Relaxed structures: P4/mmm Sr2Nb5O9(001) on Pnma NiSi(001)

6 cells of Sr2Nb5O9(001) on 6 of NiSi(001), with [100] along [1-20]; the film is strained by +3.9% and −4.5% in the plane and +0.4% along its normal. The learned potential PET-MAD placed the film on the substrate, for up to three pairs of terminations. DFT then relaxed up to 6 Å on each side of the interface, with the rest of the substrate held and the rest of the film rigid, and the same atoms of each slab alone.

The interface (30 Nb, 60 Ni, 54 O, 60 Si and 12 Sr atoms), relaxed in r2SCAN+rVV10:
216
Lattice="6.657 5.109 0 -6.657 10.218 0 0 0 38.4" pbc="T T F"
Si -0.831 6.045 6.78
Si 2.498 6.045 6.78
Si 5.826 6.045 6.78
Si -4.159 11.154 6.78
Si -0.831 11.154 6.78
Si 2.498 11.154 6.78
Ni 0.832 2.421 7.197
Ni -2.497 7.53 7.197
Ni 0.832 7.53 7.197
Ni 4.16 7.53 7.197
Ni -2.497 12.639 7.197
Ni 0.832 12.639 7.197
Ni -2.496 5.022 7.859
Ni 0.833 5.022 7.859
Ni 4.161 5.022 7.859
Ni -5.824 10.131 7.859
Ni -2.496 10.131 7.859
Ni 0.833 10.131 7.859
Si -0.832 3.463 8.335
Si 2.496 3.463 8.335
Si -4.161 8.572 8.335
Si -0.832 8.572 8.335
Si 2.496 8.572 8.335
Si -0.832 13.681 8.335
Si 0.832 1.612 9.352
Si -2.496 6.721 9.352
Si 0.832 6.721 9.352
Si 4.161 6.721 9.352
Si -2.496 11.83 9.352
Si 0.832 11.83 9.352
Ni -0.833 5.133 9.907
Ni 2.496 5.133 9.907
Ni 5.825 5.133 9.907
Ni -4.161 10.242 9.907
Ni -0.833 10.242 9.907
Ni 2.496 10.242 9.907
Ni -0.832 2.599 10.568
Ni 2.496 2.599 10.568
Ni -4.161 7.708 10.568
Ni -0.832 7.708 10.568
Ni 2.496 7.708 10.568
Ni -0.832 12.816 10.568
Si -2.496 4.193 11.164
Si 0.833 4.193 11.164
Si 4.161 4.193 11.164
Si -5.824 9.302 11.164
Si -2.496 9.302 11.164
Si 0.833 9.302 11.164
Si -0.832 6.023 12.079
Si 2.496 6.023 12.079
Si 5.825 6.023 12.079
Si -4.161 11.132 12.079
Si -0.832 11.132 12.079
Si 2.496 11.132 12.079
Ni 0.832 2.513 12.668
Ni -2.496 7.622 12.668
Ni 0.832 7.622 12.668
Ni 4.161 7.622 12.668
Ni -2.496 12.731 12.668
Ni 0.832 12.731 12.668
Ni -2.496 5.068 13.35
Ni 0.832 5.068 13.35
Ni 4.161 5.068 13.35
Ni -5.825 10.177 13.35
Ni -2.496 10.177 13.35
Ni 0.832 10.177 13.35
Si -0.832 3.469 13.939
Si 2.496 3.469 13.939
Si -4.161 8.578 13.939
Si -0.832 8.578 13.939
Si 2.496 8.578 13.939
Si -0.832 13.687 13.939
Si 0.844 1.618 14.854
Si -2.523 6.727 14.883
Si 4.151 6.74 14.878
Si 0.846 6.753 14.858
Si -2.501 11.861 14.867
Si 0.847 11.861 14.861
Ni 5.817 5.139 15.443
Ni -4.144 10.257 15.445
Ni -0.82 10.261 15.435
Ni -0.786 5.14 15.451
Ni 2.494 5.148 15.48
Ni 2.437 10.254 15.488
Ni -0.801 2.548 16.088
Ni 2.479 2.6 16.144
Ni -0.832 7.649 16.099
Ni -0.817 12.794 16.102
Ni -4.173 7.705 16.201
Ni 2.48 7.732 16.162
Si -2.463 4.134 16.588
Si 0.836 4.148 16.728
Si 4.187 4.106 16.719
Si -2.448 9.245 16.688
Si -5.854 9.265 16.707
Si 0.752 9.219 16.757
Si -0.795 5.853 17.728
Si 5.834 5.893 17.725
Si -0.841 11.052 17.668
Si -4.041 11.239 17.711
Si 2.485 6.157 17.753
Si 2.292 11.24 17.853
Ni 4.386 7.583 18.145
Ni 0.619 2.465 18.261
Ni -2.241 7.525 18.269
Ni -2.085 12.747 18.439
Ni 0.427 7.567 18.468
Ni 0.481 12.741 18.458
Si -4.166 8.527 18.564
Si 2.422 8.505 18.65
Ni -2.665 4.982 18.673
Ni 4.034 4.976 18.82
Ni -5.645 10.166 18.817
Si 2.574 3.239 18.904
Ni 1.062 4.931 18.904
Ni -2.536 10.068 18.855
Ni 0.709 10.011 18.953
Si -0.893 3.805 19.341
Si -1.071 8.69 19.843
Si -0.734 14.305 19.769
Sr 0.375 1.979 21.498
O -1.326 8.132 21.457
Sr -1.024 11.522 21.463
O -0.616 14.1 21.493
O 1.014 5.213 21.696
Sr -1.958 5.576 21.66
O 3.81 7.225 21.708
Sr 1.401 7.731 21.651
Sr -4.223 8.646 21.674
O 2.243 11.217 21.672
O -3.609 12.222 21.673
Sr 3.48 4.633 21.796
O 0.27 9.671 23.349
O -2.49 10.111 23.271
O -5.294 10.43 23.301
O -0.899 3.723 23.352
O 5.289 5.829 23.53
Nb 4.165 7.548 23.493
Nb -1.413 8.407 23.545
O 3.011 9.237 23.548
Nb 1.852 10.902 23.463
Nb -3.663 11.778 23.485
O 0.729 12.614 23.479
Nb 0.778 4.963 23.56
O -0.319 6.718 23.608
Nb -0.346 14.318 23.556
O 1.814 3.247 23.692
O -3.043 7.238 23.662
O -2.009 13.111 23.742
O 2.461 6.204 23.844
O -1.361 8.593 25.438
O 0.641 4.944 25.513
O 4.219 7.598 25.483
O 1.885 10.981 25.451
O -3.679 11.642 25.462
O -0.207 14.393 25.456
Sr 0.256 2.038 25.642
Sr 3.557 4.59 25.608
Sr -2.023 5.347 25.619
Sr 1.388 7.915 25.604
Sr -4.199 8.79 25.642
Sr -0.878 11.379 25.627
O 1.909 3.292 27.411
O -0.865 3.716 27.413
O 5.238 5.847 27.411
O 2.464 6.271 27.413
O -0.31 6.698 27.411
O -3.084 7.122 27.413
O 3.019 9.253 27.411
O 0.245 9.676 27.413
O -2.529 10.104 27.411
O -5.303 10.528 27.413
O 0.8 12.659 27.411
O -1.974 13.082 27.413
Nb 0.8 4.995 27.549
Nb 4.129 7.549 27.549
Nb -1.419 8.401 27.549
Nb 1.91 10.955 27.549
Nb -3.638 11.807 27.549
Nb -0.309 14.361 27.549
O 0.242 2.013 29.471
O 3.57 4.567 29.471
O -1.977 5.419 29.471
O 1.351 7.973 29.471
O -4.196 8.825 29.471
O -0.868 11.379 29.471
Nb 1.911 3.286 29.597
Nb -0.867 3.718 29.61
Nb 5.239 5.84 29.597
Nb 2.462 6.273 29.61
Nb -0.308 6.692 29.597
Nb -3.086 7.124 29.61
Nb 3.02 9.246 29.597
Nb 0.243 9.679 29.61
Nb -2.527 10.098 29.597
Nb -5.305 10.53 29.61
Nb 0.801 12.652 29.597
Nb -1.976 13.085 29.61
Nb 0.801 5.002 31.558
Nb 4.13 7.556 31.558
Nb -1.418 8.408 31.558
Nb 1.911 10.962 31.558
Nb -3.637 11.813 31.558
Nb -0.308 14.368 31.558
O 1.905 3.293 31.68
O -0.869 3.719 31.656
O 5.234 5.848 31.68
O 2.46 6.274 31.656
O -0.314 6.699 31.68
O -3.088 7.125 31.656
O 3.015 9.254 31.68
O 0.241 9.68 31.656
O -2.533 10.105 31.68
O -5.307 10.531 31.656
O 0.796 12.66 31.68
O -1.978 13.086 31.656

The strained slab of P4/mmm Sr2Nb5O9(001) alone (30 Nb, 54 O and 12 Sr atoms), relaxed in r2SCAN+rVV10:
96
Lattice="6.657 5.109 0 -6.657 10.218 0 0 0 24" pbc="T T F"
O 0.62 4.719 6.95
O 4.328 7.694 6.973
O -1.225 8.713 6.963
O 1.712 10.656 6.955
O -3.747 11.62 6.966
O -0.201 14.696 6.958
Sr 0.266 2.03 7.233
Sr -1.913 5.174 7.22
Sr 1.336 8.183 7.246
Sr -4.185 9.091 7.228
Sr -0.827 11.187 7.243
Sr 3.65 4.607 7.263
O 2.439 6.318 8.709
O -3.064 7.13 8.66
O 0.863 12.709 8.744
O -1.907 13.055 8.731
O -0.325 6.677 8.776
O 2.02 3.354 8.878
Nb 0.832 5.009 8.862
Nb 4.139 7.546 8.918
Nb -1.427 8.375 8.88
O 3.071 9.283 8.923
Nb 1.954 10.998 8.865
Nb -3.597 11.842 8.908
Nb -0.277 14.374 8.878
O 5.174 5.809 8.976
O -2.542 10.09 8.966
O -0.82 3.662 9.07
O 0.26 9.679 9.094
O -5.308 10.597 9.05
O 0.87 5.073 10.823
O -1.471 8.284 10.829
O 1.99 11.081 10.819
O -0.322 14.277 10.834
O 4.047 7.503 10.858
O -3.55 11.892 10.851
Sr 0.261 2.018 11.051
Sr 3.596 4.575 11.105
Sr -1.944 5.421 11.078
Sr 1.353 7.98 11.073
Sr -4.182 8.828 11.086
Sr -0.832 11.384 11.071
O 1.926 3.297 12.791
O -0.848 3.721 12.793
O 5.254 5.851 12.791
O 2.48 6.275 12.793
O -0.293 6.703 12.791
O -3.067 7.127 12.793
O 3.035 9.257 12.791
O 0.261 9.681 12.793
O -2.512 10.109 12.791
O -5.286 10.533 12.793
O 0.816 12.663 12.791
O -1.958 13.087 12.793
Nb 0.817 4.999 12.928
Nb 4.145 7.554 12.928
Nb -1.402 8.405 12.928
Nb 1.926 10.96 12.928
Nb -3.621 11.811 12.928
Nb -0.293 14.366 12.928
O 0.259 2.017 14.851
O 3.587 4.572 14.851
O -1.96 5.423 14.851
O 1.368 7.978 14.851
O -4.179 8.829 14.851
O -0.851 11.384 14.851
Nb 1.928 3.291 14.977
Nb -0.85 3.723 14.99
Nb 5.256 5.845 14.977
Nb 2.479 6.278 14.99
Nb -0.291 6.697 14.977
Nb -3.069 7.129 14.99
Nb 3.037 9.251 14.977
Nb 0.26 9.684 14.99
Nb -2.51 10.103 14.977
Nb -5.288 10.535 14.99
Nb 0.818 12.657 14.977
Nb -1.959 13.09 14.99
Nb 0.818 5.006 16.938
Nb 4.147 7.561 16.938
Nb -1.401 8.412 16.938
Nb 1.928 10.967 16.938
Nb -3.62 11.818 16.938
Nb -0.291 14.373 16.938
O -0.852 3.724 17.036
O 2.476 6.279 17.036
O -3.071 7.13 17.036
O 0.257 9.685 17.036
O -5.29 10.536 17.036
O -1.962 13.091 17.036
O 1.922 3.298 17.06
O 5.251 5.853 17.06
O -0.297 6.704 17.06
O 3.032 9.258 17.06
O -2.516 10.11 17.06
O 0.813 12.665 17.06

The interface (30 Nb, 60 Ni, 54 O, 60 Si and 12 Sr atoms), relaxed in r2SCAN+rVV10:
216
Lattice="6.657 5.109 0 -6.657 10.218 0 0 0 38.4" pbc="T T F"
Si -0.831 6.045 6.882
Si 2.498 6.045 6.882
Si 5.826 6.045 6.882
Si -4.159 11.154 6.882
Si -0.831 11.154 6.882
Si 2.498 11.154 6.882
Ni 0.832 2.421 7.299
Ni -2.497 7.53 7.299
Ni 0.832 7.53 7.299
Ni 4.16 7.53 7.299
Ni -2.497 12.639 7.299
Ni 0.832 12.639 7.299
Ni -2.496 5.022 7.961
Ni 0.833 5.022 7.961
Ni 4.161 5.022 7.961
Ni -5.824 10.131 7.961
Ni -2.496 10.131 7.961
Ni 0.833 10.131 7.961
Si -0.832 3.463 8.436
Si 2.496 3.463 8.436
Si -4.161 8.572 8.436
Si -0.832 8.572 8.436
Si 2.496 8.572 8.436
Si -0.832 13.681 8.436
Si 0.832 1.612 9.454
Si -2.496 6.721 9.454
Si 0.832 6.721 9.454
Si 4.161 6.721 9.454
Si -2.496 11.83 9.454
Si 0.832 11.83 9.454
Ni -0.833 5.133 10.008
Ni 2.496 5.133 10.008
Ni 5.825 5.133 10.008
Ni -4.161 10.242 10.008
Ni -0.833 10.242 10.008
Ni 2.496 10.242 10.008
Ni -0.832 2.599 10.669
Ni 2.496 2.599 10.669
Ni -4.161 7.708 10.669
Ni -0.832 7.708 10.669
Ni 2.496 7.708 10.669
Ni -0.832 12.816 10.669
Si -2.496 4.193 11.266
Si 0.833 4.193 11.266
Si 4.161 4.193 11.266
Si -5.824 9.302 11.266
Si -2.496 9.302 11.266
Si 0.833 9.302 11.266
Si -0.832 6.023 12.181
Si 2.496 6.023 12.181
Si 5.825 6.023 12.181
Si -4.161 11.132 12.181
Si -0.832 11.132 12.181
Si 2.496 11.132 12.181
Ni 0.832 2.513 12.769
Ni -2.496 7.622 12.769
Ni 0.832 7.622 12.769
Ni 4.161 7.622 12.769
Ni -2.496 12.731 12.769
Ni 0.832 12.731 12.769
Ni -2.496 5.068 13.452
Ni 0.832 5.068 13.452
Ni 4.161 5.068 13.452
Ni -5.825 10.177 13.452
Ni -2.496 10.177 13.452
Ni 0.832 10.177 13.452
Si -0.832 3.469 14.04
Si 2.496 3.469 14.04
Si -4.161 8.578 14.04
Si -0.832 8.578 14.04
Si 2.496 8.578 14.04
Si -0.832 13.687 14.04
Si 0.809 1.643 14.972
Si -2.478 6.721 14.967
Si 0.814 6.732 14.963
Si 4.098 6.719 14.968
Si -2.485 11.855 14.98
Si 0.874 11.883 14.977
Ni 5.788 5.149 15.546
Ni -0.745 10.266 15.534
Ni -0.833 5.112 15.599
Ni 2.398 5.114 15.61
Ni 2.482 10.238 15.566
Ni -4.162 10.294 15.555
Ni -0.893 2.539 16.229
Ni 2.471 2.595 16.248
Ni -0.823 7.662 16.234
Ni -4.073 7.776 16.193
Ni -0.818 12.811 16.192
Ni 2.45 7.628 16.274
Si -2.532 4.081 16.82
Si 4.114 4.169 16.798
Si 0.828 9.199 16.825
Si -5.828 9.334 16.779
Si -2.42 9.377 16.764
Si 0.747 4.085 16.93
Si 5.729 5.893 17.778
Si -3.967 6.285 17.797
Si -0.702 11.158 17.81
Si -0.951 5.906 17.868
Si -4.247 11.208 17.871
Si 2.401 6.088 17.969
Ni -2.444 12.67 18.21
Ni 0.885 12.727 18.167
Ni -2.165 7.755 18.341
Ni 4.212 7.497 18.418
Ni 0.321 2.458 18.586
Ni 0.535 7.6 18.555
Ni 1.135 10.153 18.831
Ni -2.796 4.873 18.939
Ni -2.467 10.258 18.879
Si 2.355 3.344 18.973
Ni 4.116 4.908 19.03
Ni -5.87 10.133 18.96
Ni 0.744 4.963 19.078
Si -4.032 8.671 19.154
Si -0.782 13.602 19.379
Si 2.397 8.356 19.591
Si -0.771 9.076 19.638
Si -1.135 3.691 19.791
Nb -0.652 1.258 21.062
Nb 1.203 13.298 21.128
O 2.159 8.439 21.347
O -1.641 3.202 21.442
O -0.717 9.008 21.41
Nb 2.567 3.857 21.538
Nb -3.011 4.97 21.526
O 4.282 5.22 21.465
O 1.421 5.523 21.491
Nb 0.315 7.141 21.463
Nb -2.015 10.72 21.531
O 0.929 2.523 21.618
O -1.364 6.097 21.577
O -4.214 6.525 21.581
O -3.638 9.424 21.641
O -0.287 11.874 21.609
O -2.989 12.408 21.608
O -6.273 9.926 21.753
Nb 4.25 5.179 23.545
O 3.148 6.885 23.518
Nb 2.038 8.588 23.517
Nb 0.904 2.641 23.632
Nb -1.851 3.06 23.554
O -0.209 4.351 23.628
Nb 1.471 5.585 23.585
Nb -4.136 6.469 23.634
O -2.466 7.736 23.629
Nb -0.786 9.007 23.556
Nb -3.552 9.458 23.623
O 0.883 10.253 23.583
Nb -0.25 11.958 23.616
O -1.321 13.682 23.619
Nb -1.334 6.05 23.661
Nb -6.331 9.867 23.738
O -4.678 11.148 23.726
Nb -3.003 12.404 23.677
Nb -0.786 1.349 25.607
Nb 2.56 3.907 25.601
Nb -3 4.748 25.566
Nb 0.353 7.31 25.573
Nb -5.221 8.149 25.625
Nb -1.882 10.702 25.605
O -1.879 3.056 25.719
O 4.208 5.205 25.742
O 1.467 5.619 25.738
O 2.014 8.569 25.683
O -0.755 9.014 25.709
O 0.882 2.638 25.81
O -1.327 6.033 25.79
O -4.113 6.446 25.794
O -3.544 9.42 25.815
O -0.211 11.968 25.81
O -2.976 12.428 25.814
O -6.326 9.863 25.875
Sr -0.213 4.342 27.506
Sr 3.116 6.896 27.506
Sr -2.432 7.748 27.506
Sr 0.897 10.302 27.506
Sr -4.651 11.154 27.506
Sr -1.322 13.708 27.506
O -0.785 1.331 27.716
O 2.544 3.886 27.716
O -3.004 4.737 27.716
O 0.325 7.292 27.716
O -5.223 8.143 27.716
O -1.895 10.698 27.716
Nb -0.775 1.343 29.674
O 0.885 2.615 29.677
O -1.881 3.047 29.675
Nb 2.554 3.897 29.674
Nb -2.994 4.749 29.674
O 4.213 5.17 29.677
O 1.447 5.601 29.675
O -1.335 6.021 29.677
O -4.101 6.453 29.675
Nb 0.335 7.303 29.674
Nb -5.213 8.155 29.674
O 1.994 8.576 29.677
O -0.772 9.007 29.675
O -3.554 9.427 29.677
O -6.319 9.859 29.675
Nb -1.884 10.709 29.674
O -0.225 11.982 29.677
O -2.991 12.413 29.675
Sr -0.211 4.335 31.311
Sr 3.117 6.89 31.311
Sr -2.43 7.741 31.311
Sr 0.898 10.296 31.311
Sr -4.649 11.147 31.311
Sr -1.321 13.702 31.311
O -0.794 1.32 31.63
O 2.534 3.874 31.63
O -3.013 4.726 31.63
O 0.315 7.28 31.63
O -5.232 8.132 31.63
O -1.904 10.686 31.63

The strained slab of P4/mmm Sr2Nb5O9(001) alone (30 Nb, 54 O and 12 Sr atoms), relaxed in r2SCAN+rVV10:
96
Lattice="6.657 5.109 0 -6.657 10.218 0 0 0 24" pbc="T T F"
O 0.891 2.636 6.982
O -1.882 3.063 6.965
O 4.22 5.191 6.982
O 1.446 5.618 6.965
O -1.328 6.042 6.982
O -4.101 6.469 6.965
O 2.001 8.596 6.982
O -0.773 9.024 6.965
O -3.547 9.448 6.982
O -6.321 9.875 6.965
O -0.218 12.002 6.982
O -2.991 12.429 6.965
Nb -0.772 1.36 7.065
Nb 2.556 3.915 7.066
Nb -2.992 4.766 7.066
Nb 0.336 7.321 7.066
Nb -5.21 8.173 7.066
Nb -1.882 10.727 7.065
Nb 0.892 2.64 9.024
Nb -1.885 3.064 9.032
Nb 4.219 5.192 9.024
Nb 1.444 5.618 9.032
Nb -1.328 6.044 9.024
Nb -4.104 6.47 9.032
Nb 2 8.599 9.024
Nb -0.775 9.025 9.032
Nb -3.547 9.45 9.024
Nb -6.322 9.876 9.032
Nb -0.218 12.005 9.024
Nb -2.995 12.432 9.032
O -0.219 4.34 9.101
O 3.11 6.895 9.101
O -2.438 7.746 9.101
O 0.891 10.301 9.101
O -4.657 11.152 9.101
O -1.328 13.707 9.101
Nb -0.773 1.358 11.059
Nb 2.555 3.912 11.059
Nb -2.992 4.764 11.059
Nb 0.336 7.318 11.059
Nb -5.211 8.17 11.059
Nb -1.883 10.724 11.059
O 0.89 2.636 11.21
O -1.881 3.062 11.203
O 4.219 5.191 11.21
O 1.447 5.616 11.203
O -1.329 6.042 11.21
O -4.1 6.468 11.203
O 2 8.597 11.21
O -0.772 9.022 11.204
O -3.548 9.448 11.21
O -6.319 9.874 11.203
O -0.219 12.002 11.21
O -2.99 12.428 11.203
Sr -0.21 4.355 12.94
Sr 3.118 6.91 12.94
Sr -2.429 7.761 12.94
Sr 0.899 10.315 12.94
Sr -4.648 11.167 12.94
Sr -1.32 13.721 12.94
O -0.783 1.345 13.15
O 2.546 3.899 13.15
O -3.002 4.751 13.15
O 0.327 7.305 13.15
O -5.221 8.156 13.15
O -1.892 10.711 13.15
Nb -0.772 1.356 15.108
O 0.887 2.628 15.111
O -1.879 3.06 15.109
Nb 2.556 3.911 15.108
Nb -2.991 4.762 15.108
O 4.215 5.183 15.111
O 1.449 5.614 15.109
O -1.332 6.034 15.111
O -4.098 6.466 15.109
Nb 0.337 7.317 15.108
Nb -5.21 8.168 15.108
O 1.996 8.589 15.111
O -0.769 9.02 15.109
O -3.551 9.44 15.111
O -6.317 9.872 15.109
Nb -1.882 10.723 15.108
O -0.223 11.995 15.111
O -2.989 12.426 15.109
Sr -0.209 4.349 16.745
Sr 3.119 6.903 16.745
Sr -2.428 7.755 16.745
Sr 0.9 10.309 16.745
Sr -4.647 11.161 16.745
Sr -1.319 13.715 16.745
O -0.792 1.333 17.064
O 2.537 3.888 17.064
O -3.011 4.739 17.064
O 0.318 7.294 17.064
O -5.23 8.145 17.064
O -1.901 10.7 17.064
